Monoclinic Mg2CdBr6 from first principles

This crystal was modelled from Mg2CdI6 (C2/m; itself a constructed crystal) by replacing I by Br.

We optimised the atoms and lattice with plane-wave HSE06+D3 in VASP, keeping the symmetry. For comparison we relaxed it with r2SCAN+D3(BJ) (VASP) and the machine-learned potential PET-OMat-S+D3(BJ).

Computing times, on virtual CPUs of a shared Intel Xeon server
Method | k-points | One run
HSE06+D3 (VASP) | 4×2×4 | 6.1 min on 12 CPUs
r2SCAN+D3(BJ) (VASP) | 6×3×6 | 4.8 min on 1 CPU
r2SCAN+rVV10 (VASP) | 6×3×6 | 7.2 min on 2 CPUs
TASK (VASP) | 6×3×6 | 2.3 min on 2 CPUs
N12-SX (VASP) | 3×2×3 | 1.9 min on 6 CPUs
PET-OMat-S+D3(BJ) | n/a | under 1 s on 1 CPU
One run is the wall time to compute the 9-atom cell from scratch, at fixed geometry with those k-points, plus any analysis of its bands, orbitals and charges, which differs between methods. Semilocal runs correct the energies, forces and stresses of HSE06+D3 (VASP) for a coarse k-mesh, and a single run's time leaves them out.

The formation energy's elemental references include the Br2 molecule. HSE06+D3 (VASP): In tests on layered crystals, this functional mostly had a layer's own lattice within 1%, but put the layers 2 to 3% too far apart. The HSE06+D3 k-mesh is coarse, which can put its gap about 0.05 eV off.

The crystal is monoclinic (C2/m). Its primitive cell in POSCAR format:
Mg2CdBr6
1.0
0 3.8917 0
-2.0318 0 7.6396
8.5614 -1.9459 0.1242
Mg Cd Br
2 1 6
Direct
0.3315 0.6643 0.663
0.6685 0.3357 0.337
0 0 0
0.1678 0.1017 0.3357
0.8322 0.8983 0.6643
0.1712 0.5708 0.3423
0.8288 0.4292 0.6577
0.4929 0.7475 0.9859
0.5071 0.2525 0.0141

At 0 K, PET-OMat-S+D3(BJ) finds no imaginary vibration in a supercell of 18 atoms.

Property | Method and value
Band gap (eV) | HSE06+D3 gives 4.64, r2SCAN+D3(BJ) gives 4.00
Formation energy (eV/atom) | r2SCAN+D3(BJ) gives −1.677, PET-OMat-S+D3(BJ) gives −1.556
Volume per atom (Å³) | HSE06+D3 gives 28.39, r2SCAN+D3(BJ) gives 27.34, PET-OMat-S+D3(BJ) gives 27.47
Bulk modulus (GPa) | PET-OMat-S+D3(BJ) gives 20
Harmonic-mean electron mass (m_e) | HSE06+D3 gives 0.367, r2SCAN+D3(BJ) gives 0.401

In HSE06+D3 the gap is indirect; the valence edge is mainly Br p; the conduction edge is mainly Cd s and Br p. TASK in the program VASP disagrees on the harmonic-mean electron mass, giving 0.713 m_e.